Relaxed surfaces of NbMg2N3 (C2/m)

Miller indices refer to the conventional cell with roughly a = 5.3 Å, b = 9.3 Å, c = 5.3 Å, beta = 109.5°. A slab's termination, or an adsorbate's site, needn't be the most stable one. Unless it was free, the lattice is the bulk crystal's, which may come from another functional.

A (10-1) slab (20 Mg, 30 N and 10 Nb atoms), relaxed in r2SCAN with the first 12 atoms held:
60
Lattice="6.1645 0 0 0 9.2619 0 0 0 23.6887" pbc="T T F"
N 4.542 0 11.815
Mg 0.008 1.511 11.844
Nb 3.09 1.558 11.844
N 1.595 3.021 11.765
Mg 0.008 4.631 11.844
Mg 3.09 4.631 11.844
N 1.595 6.241 11.765
Nb 3.09 7.704 11.844
Mg 0.008 7.751 11.844
N 1.639 0 11.873
N 4.586 3.021 11.924
N 4.586 6.241 11.924
N 1.415 0 7.358
N 4.716 2.995 7.376
Mg 3.229 4.631 7.425
N 4.716 6.267 7.376
N 4.71 0 7.48
Mg 3.077 1.504 7.46
Mg 6.158 4.631 7.463
Mg 3.077 7.758 7.46
Nb 6.088 1.566 7.602
N 1.51 3.01 7.579
N 1.51 6.252 7.579
Nb 6.088 7.696 7.602
Mg 1.555 0 9.637
N 0.032 1.587 9.559
Nb 1.615 3.11 9.598
N 3.031 4.631 9.622
Nb 1.615 6.152 9.598
N 0.032 7.675 9.559
Mg 4.577 0 9.675
N 3.045 1.601 9.734
Mg 4.658 3.122 9.672
N 0.133 4.631 9.692
Mg 4.658 6.14 9.672
N 3.045 7.661 9.734
Mg 1.604 0 14.013
N 3.136 1.601 13.954
Mg 1.523 3.122 14.016
N 6.048 4.631 13.996
Mg 1.523 6.14 14.016
N 3.136 7.661 13.954
Mg 4.626 0 14.052
N 6.149 1.587 14.129
Nb 4.566 3.11 14.091
N 3.149 4.631 14.067
Nb 4.566 6.152 14.091
N 6.149 7.675 14.129
Nb 0.093 1.566 16.086
N 4.671 3.01 16.11
N 4.671 6.252 16.11
Nb 0.093 7.696 16.086
N 1.471 0 16.209
Mg 3.103 1.504 16.229
Mg 0.023 4.631 16.226
Mg 3.103 7.758 16.229
N 4.766 0 16.331
N 1.464 2.995 16.313
Mg 2.952 4.631 16.263
N 1.464 6.267 16.313

A (131) slab (20 Mg, 30 N and 10 Nb atoms), relaxed in r2SCAN with the first 12 atoms held:
60
Lattice="6.897 0 0 2.764 8.3015 0 0 0 23.6645" pbc="T T F"
Mg 3.788 1.035 11.832
N 1.73 1.807 11.753
Mg 6.525 2.426 11.809
Nb 2.4 3.806 11.822
N 7.339 4.545 11.847
Mg 5.17 5.186 11.832
N 3 5.828 11.818
Nb 7.939 6.566 11.842
N 5.911 7.214 11.769
N 5.845 0.263 11.912
N 4.428 3.158 11.895
Mg 3.814 7.946 11.855
N 5.882 0.479 7.369
Mg 3.815 1.071 7.437
N 4.559 3.162 7.45
N 7.101 4.443 7.371
N 3.195 5.836 7.408
Mg 7.992 6.565 7.435
Mg 2.364 3.851 7.471
Mg 3.748 7.926 7.454
N 1.647 1.792 7.56
Nb 6.512 2.353 7.604
Nb 5.096 5.128 7.593
N 5.853 7.184 7.573
N 3.704 0.999 9.635
Nb 1.791 1.704 9.633
N 6.568 2.384 9.57
Mg 7.258 4.51 9.624
N 5.181 5.235 9.552
Mg 3.072 5.904 9.625
Nb 5.9 7.302 9.567
Mg 5.889 0.321 9.657
Mg 4.475 3.11 9.706
N 2.392 3.728 9.737
N 7.887 6.623 9.706
N 3.915 8.021 9.677
N 7.947 6.645 13.927
Nb 5.784 0.366 14.031
N 3.871 1.072 14.03
Mg 1.686 1.749 14.008
N 6.424 2.352 13.987
N 2.452 3.749 13.958
Mg 7.267 4.468 14.039
Mg 3.081 5.862 14.041
Mg 5.864 7.262 13.958
Nb 4.439 3.07 14.098
N 5.158 5.138 14.112
N 3.771 7.988 14.095
N 5.928 0.279 16.105
N 4.486 3.188 16.091
Nb 5.244 5.244 16.071
Nb 3.827 8.019 16.06
Mg 3.76 1 16.228
Mg 6.591 2.446 16.211
Mg 2.348 3.807 16.23
Mg 7.976 6.521 16.194
N 5.78 7.21 16.215
N 1.693 1.592 16.295
N 7.144 4.536 16.256
N 3.238 5.929 16.294
